Relaxed point defects in ZrO2 (P21/c)

Each is one defect in a periodic cell, named by the atoms that it adds and removes. Nearby atoms may have rearranged, and its site needn't be the most stable one. Unless it was free, the lattice is the bulk crystal's, which may come from another functional.

Mo in place of one Zr atom (MoO48Zr23, charge +2), loosely relaxed in HSE06:
72
Lattice="6.0163 -5.2254 -5.2712 6.0163 5.2254 -5.2712 3.4307 0 10.5131" pbc="T T T"
O 8.582 0.912 -7.121
Zr 10.255 -0.267 -6.795
Zr 7.391 2.371 -6.388
O 9.053 -1.759 -6.016
O 10.924 1.294 -5.442
O 6.245 -1.261 -5.161
O 11.393 -1.269 -5.147
O 6.316 4.132 -4.98
O 8.123 1.729 -4.466
O 8.027 -3.643 -4.384
Zr 9.84 2.799 -4.214
Zr 9.896 -2.377 -4.142
Zr 12.1 0.227 -3.764
Zr 6.928 0.214 -3.739
O 8.628 -0.94 -3.439
O 5.474 -3.978 -2.881
O 10.52 1.332 -2.796
O 5.362 1.338 -2.749
O 5.789 -1.378 -2.528
O 10.995 -1.35 -2.533
O 5.843 3.907 -2.504
O 7.606 -4.409 -1.927
O 12.849 0.915 -1.874
O 2.519 0.907 -1.81
O 7.688 0.87 -1.847
Zr 9.41 -0.221 -1.553
Zr 14.544 -0.191 -1.562
Zr 4.241 -0.207 -1.534
Zr 6.497 -2.809 -1.119
Zr 6.516 2.389 -1.115
O 8.221 -1.752 -0.835
O 3.056 -1.713 -0.784
O 8.223 3.502 -0.826
O 10.084 1.273 -0.153
O 4.908 1.276 -0.113
O 5.396 -1.276 0.106
O 10.541 -1.268 0.096
O 7.271 -3.527 0.734
O 7.245 1.73 0.786
O 12.424 1.706 0.751
Zr 8.964 -2.385 1.076
Zr 8.97 2.828 1.094
Zr 6.055 0.225 1.514
Zr 11.221 0.219 1.494
Mo 0.942 0.265 1.51
O 7.759 -0.898 1.82
O 2.419 -0.811 1.776
O 7.789 4.341 1.824
O 12.913 -0.925 1.858
O 9.637 -3.866 2.493
O 4.456 1.338 2.509
O 9.663 1.334 2.481
O 4.826 -1.336 2.715
O 10.106 -1.336 2.727
O 10.099 3.885 2.791
O 6.808 0.893 3.415
Zr 8.534 -0.195 3.709
Zr 3.383 -0.199 3.764
Zr 5.613 -2.827 4.143
Zr 10.754 -2.804 4.091
Zr 5.656 2.402 4.172
O 7.34 -1.713 4.445
O 7.42 3.504 4.485
O 9.27 -3.955 5.149
O 4.067 1.266 5.132
O 9.237 1.315 5.122
O 4.523 -1.266 5.388
O 6.396 1.737 6.068
Zr 8.09 -2.375 6.315
Zr 8.116 2.837 6.389
Zr 5.202 0.222 6.797
O 6.906 -0.89 7.089

Mo in place of one Zr atom (MoO48Zr23, charge +1, atomic moments summing to 0.9 μB), loosely relaxed in HSE06:
72
Lattice="6.0163 -5.2254 -5.2712 6.0163 5.2254 -5.2712 3.4307 0 10.5131" pbc="T T T"
O 8.566 0.907 -7.117
Zr 10.257 -0.239 -6.803
Zr 7.336 -2.822 -6.397
Zr 7.366 2.393 -6.374
O 9.06 -1.749 -6.041
O 10.932 1.285 -5.424
O 6.243 -1.269 -5.153
O 11.393 -1.27 -5.151
O 6.327 4.027 -5.067
O 8.128 1.7 -4.481
O 8.039 -3.574 -4.43
Zr 9.862 -2.385 -4.153
Zr 9.814 2.822 -4.194
Zr 12.091 0.222 -3.754
Zr 6.922 0.216 -3.742
O 8.626 -0.929 -3.435
O 5.43 -3.937 -2.816
O 10.516 1.338 -2.784
O 5.363 1.352 -2.753
O 5.797 -1.362 -2.52
O 10.981 -1.35 -2.528
O 5.838 3.914 -2.518
O 7.642 -4.365 -1.934
O 12.851 0.901 -1.86
O 2.524 0.897 -1.821
O 7.687 0.883 -1.846
Zr 4.242 -0.209 -1.536
Zr 9.405 -0.221 -1.547
Zr 14.565 -0.21 -1.547
Zr 6.485 -2.812 -1.113
Zr 6.503 2.397 -1.115
O 3.064 -1.724 -0.798
O 8.214 -1.74 -0.823
O 8.212 3.514 -0.818
O 4.91 1.275 -0.122
O 10.079 1.273 -0.146
O 5.387 -1.27 0.113
O 10.539 -1.268 0.101
O 7.27 -3.528 0.744
O 7.247 1.73 0.784
O 12.413 1.719 0.765
Zr 8.967 -2.389 1.081
Zr 8.972 2.837 1.091
Zr 6.06 0.226 1.513
Zr 11.216 0.223 1.508
Mo 0.937 0.278 1.537
O 2.471 -0.879 1.793
O 7.764 -0.899 1.819
O 12.921 -0.905 1.836
O 7.783 4.335 1.827
O 9.641 -3.872 2.501
O 4.471 1.339 2.502
O 9.649 1.342 2.489
O 4.87 -1.336 2.724
O 10.104 -1.337 2.734
O 10.106 3.886 2.756
O 6.811 0.887 3.418
Zr 3.383 -0.212 3.735
Zr 8.537 -0.206 3.716
Zr 5.622 -2.832 4.145
Zr 5.648 2.397 4.168
O 7.349 -1.728 4.444
O 7.397 3.503 4.468
O 4.06 1.267 5.126
O 9.224 1.292 5.124
O 9.253 -3.978 5.17
O 4.525 -1.266 5.377
O 6.396 1.739 6.06
Zr 8.1 -2.388 6.333
Zr 8.135 2.858 6.368
Zr 5.207 0.227 6.782
O 6.914 -0.885 7.08

Mo in place of one Zr atom (MoO48Zr23, atomic moments summing to 1.9 μB), loosely relaxed in HSE06:
72
Lattice="6.0163 -5.2254 -5.2712 6.0163 5.2254 -5.2712 3.4307 0 10.5131" pbc="T T T"
O 8.54 0.883 -7.095
Zr 10.267 -0.214 -6.807
Zr 7.353 2.402 -6.37
Zr 7.359 -2.851 -6.35
O 9.072 -1.742 -6.073
O 10.932 1.277 -5.398
O 11.396 -1.269 -5.163
O 6.245 -1.272 -5.143
O 6.279 3.976 -5.144
O 8.101 -3.518 -4.462
O 8.109 1.729 -4.469
Zr 9.809 -2.408 -4.173
Zr 9.81 2.845 -4.179
Zr 12.075 0.215 -3.75
Zr 6.921 0.225 -3.742
O 8.642 -0.879 -3.448
O 5.349 -3.894 -2.758
O 10.512 1.348 -2.771
O 5.356 1.36 -2.756
O 5.813 -1.343 -2.515
O 10.97 -1.345 -2.524
O 5.841 3.909 -2.534
O 7.662 -4.329 -1.92
O 12.846 0.891 -1.851
O 2.532 0.884 -1.838
O 7.681 0.887 -1.838
Zr 4.244 -0.213 -1.535
Zr 9.401 -0.219 -1.545
Zr 14.571 -0.218 -1.546
Zr 6.484 -2.829 -1.114
Zr 6.495 2.404 -1.116
O 3.074 -1.74 -0.817
O 8.213 -1.734 -0.819
O 8.211 3.516 -0.82
O 4.928 1.27 -0.131
O 10.076 1.27 -0.14
O 5.389 -1.269 0.114
O 10.538 -1.271 0.109
O 7.264 -3.525 0.761
O 7.254 1.73 0.783
O 12.399 1.729 0.783
Zr 8.971 -2.396 1.088
Zr 8.975 2.841 1.084
Zr 6.065 0.226 1.513
Zr 11.214 0.217 1.517
Mo 0.886 0.225 1.571
O 2.568 -0.862 1.793
O 7.773 -0.897 1.815
O 12.931 -0.892 1.818
O 7.779 4.332 1.825
O 9.643 -3.883 2.509
O 4.492 1.342 2.501
O 9.644 1.344 2.491
O 4.915 -1.336 2.736
O 10.106 -1.347 2.741
O 10.112 3.882 2.73
O 6.819 0.883 3.419
Zr 3.378 -0.208 3.708
Zr 8.543 -0.223 3.719
Zr 5.628 -2.834 4.152
Zr 5.638 2.394 4.156
O 7.358 -1.741 4.442
O 7.365 3.502 4.45
O 4.056 1.268 5.127
O 9.216 1.273 5.121
O 9.234 -3.99 5.19
O 4.528 -1.265 5.368
O 6.392 1.737 6.051
Zr 8.131 2.858 6.347
Zr 8.114 -2.403 6.351
Zr 5.21 0.224 6.777
O 6.926 -0.883 7.07

Mo in place of one Zr atom (MoO48Zr23, charge -1, atomic moments summing to 0.9 μB), loosely relaxed in HSE06:
72
Lattice="6.0163 -5.2254 -5.2712 6.0163 5.2254 -5.2712 3.4307 0 10.5131" pbc="T T T"
O 8.511 0.855 -7.072
Zr 10.289 -0.208 -6.812
Zr 7.35 2.405 -6.365
Zr 7.378 -2.86 -6.343
O 9.086 -1.746 -6.09
O 10.936 1.266 -5.365
O 11.411 -1.269 -5.16
O 6.266 3.951 -5.179
O 6.261 -1.274 -5.141
O 8.131 -3.486 -4.48
O 8.097 1.746 -4.454
Zr 9.797 -2.412 -4.19
Zr 9.812 2.861 -4.165
Mo 6.873 -4.984 -3.68
Zr 6.927 0.221 -3.744
Zr 12.069 0.216 -3.742
O 8.662 -0.855 -3.454
O 5.36 1.349 -2.764
O 10.513 1.355 -2.75
O 5.233 -3.866 -2.682
O 5.837 -1.337 -2.518
O 10.975 -1.339 -2.513
O 5.826 3.87 -2.516
O 7.633 -4.357 -1.878
O 2.541 0.866 -1.845
O 7.681 0.88 -1.83
O 12.85 0.892 -1.847
Zr 4.257 -0.226 -1.541
Zr 9.403 -0.221 -1.54
Zr 14.582 -0.22 -1.54
Zr 6.473 -2.843 -1.119
Zr 6.488 2.401 -1.118
O 3.086 -1.755 -0.825
O 8.221 -1.747 -0.827
O 8.216 3.505 -0.818
O 4.939 1.263 -0.137
O 10.078 1.266 -0.132
O 5.401 -1.27 0.111
O 10.539 -1.272 0.114
O 7.264 -3.52 0.775
O 7.258 1.729 0.791
O 12.402 1.727 0.792
Zr 8.975 -2.403 1.086
Zr 8.976 2.842 1.084
Zr 6.065 0.225 1.514
Zr 11.216 0.217 1.531
O 2.634 -0.857 1.797
O 7.779 -0.895 1.812
O 12.927 -0.888 1.814
O 7.781 4.333 1.825
O 9.657 -3.893 2.496
O 4.501 1.348 2.501
O 9.636 1.348 2.493
O 10.102 -1.355 2.743
O 4.956 -1.336 2.747
O 10.123 3.881 2.72
O 6.827 0.884 3.421
Zr 3.376 -0.215 3.686
Zr 8.55 -0.23 3.725
Zr 5.636 -2.836 4.163
Zr 5.637 2.392 4.156
O 7.364 -1.739 4.446
O 7.35 3.511 4.45
O 4.059 1.266 5.122
O 9.212 1.266 5.123
O 9.215 -3.97 5.153
O 4.531 -1.269 5.366
O 6.399 1.738 6.05
Zr 8.146 2.878 6.348
Zr 8.153 -2.429 6.362
Zr 5.225 0.218 6.767
O 6.942 -0.891 7.063

Mo in place of one Zr atom (MoO48Zr23, charge -2), loosely relaxed in HSE06:
72
Lattice="6.0163 -5.2254 -5.2712 6.0163 5.2254 -5.2712 3.4307 0 10.5131" pbc="T T T"
O 8.494 0.826 -7.058
Zr 10.29 -0.221 -6.808
Zr 7.34 2.396 -6.374
Zr 7.382 -2.892 -6.326
O 9.077 -1.747 -6.079
O 10.94 1.252 -5.344
O 6.286 3.89 -5.24
O 6.26 -1.28 -5.139
O 11.415 -1.275 -5.149
O 8.118 -3.459 -4.478
O 8.092 1.737 -4.453
Zr 4.739 -2.466 -4.15
Zr 9.781 -2.413 -4.19
Zr 9.8 2.861 -4.161
Mo 6.783 -4.984 -3.685
Zr 6.917 0.217 -3.746
Zr 12.057 0.215 -3.731
O 8.659 -0.854 -3.442
O 5.362 1.33 -2.765
O 10.501 1.356 -2.742
O 5.151 -3.856 -2.633
O 5.851 -1.346 -2.514
O 10.971 -1.336 -2.497
O 5.808 3.824 -2.503
O 12.845 0.901 -1.853
O 7.634 -4.328 -1.849
O 2.552 0.856 -1.849
O 7.68 0.881 -1.828
Zr 4.26 -0.244 -1.551
Zr 14.586 -0.221 -1.552
Zr 9.396 -0.223 -1.532
Zr 6.472 -2.855 -1.109
Zr 6.474 2.385 -1.112
O 3.087 -1.77 -0.83
O 8.213 -1.733 -0.806
O 8.203 3.502 -0.813
O 4.929 1.254 -0.135
O 10.067 1.268 -0.131
O 5.387 -1.267 0.12
O 10.53 -1.273 0.128
O 7.264 -3.526 0.79
O 7.256 1.714 0.793
O 12.388 1.713 0.794
Zr 8.972 -2.41 1.097
Zr 8.974 2.841 1.078
Zr 6.06 0.22 1.522
Zr 11.215 0.206 1.547
O 2.614 -0.878 1.808
O 7.767 -0.907 1.822
O 12.894 -0.911 1.841
O 7.77 4.319 1.832
O 9.67 -3.916 2.479
O 4.497 1.344 2.499
O 9.626 1.342 2.493
O 4.949 -1.336 2.747
O 10.125 3.871 2.695
O 10.082 -1.372 2.752
O 6.829 0.898 3.417
Zr 3.34 -0.209 3.671
Zr 8.543 -0.246 3.734
Zr 5.632 -2.834 4.167
Zr 5.643 2.394 4.167
O 7.337 -1.719 4.456
O 7.326 3.555 4.472
O 9.131 -3.925 5.093
O 9.208 1.247 5.121
O 4.065 1.273 5.118
O 4.522 -1.268 5.36
O 6.411 1.733 6.042
Zr 8.174 2.914 6.344
Zr 5.244 0.214 6.755
O 6.949 -0.903 7.065
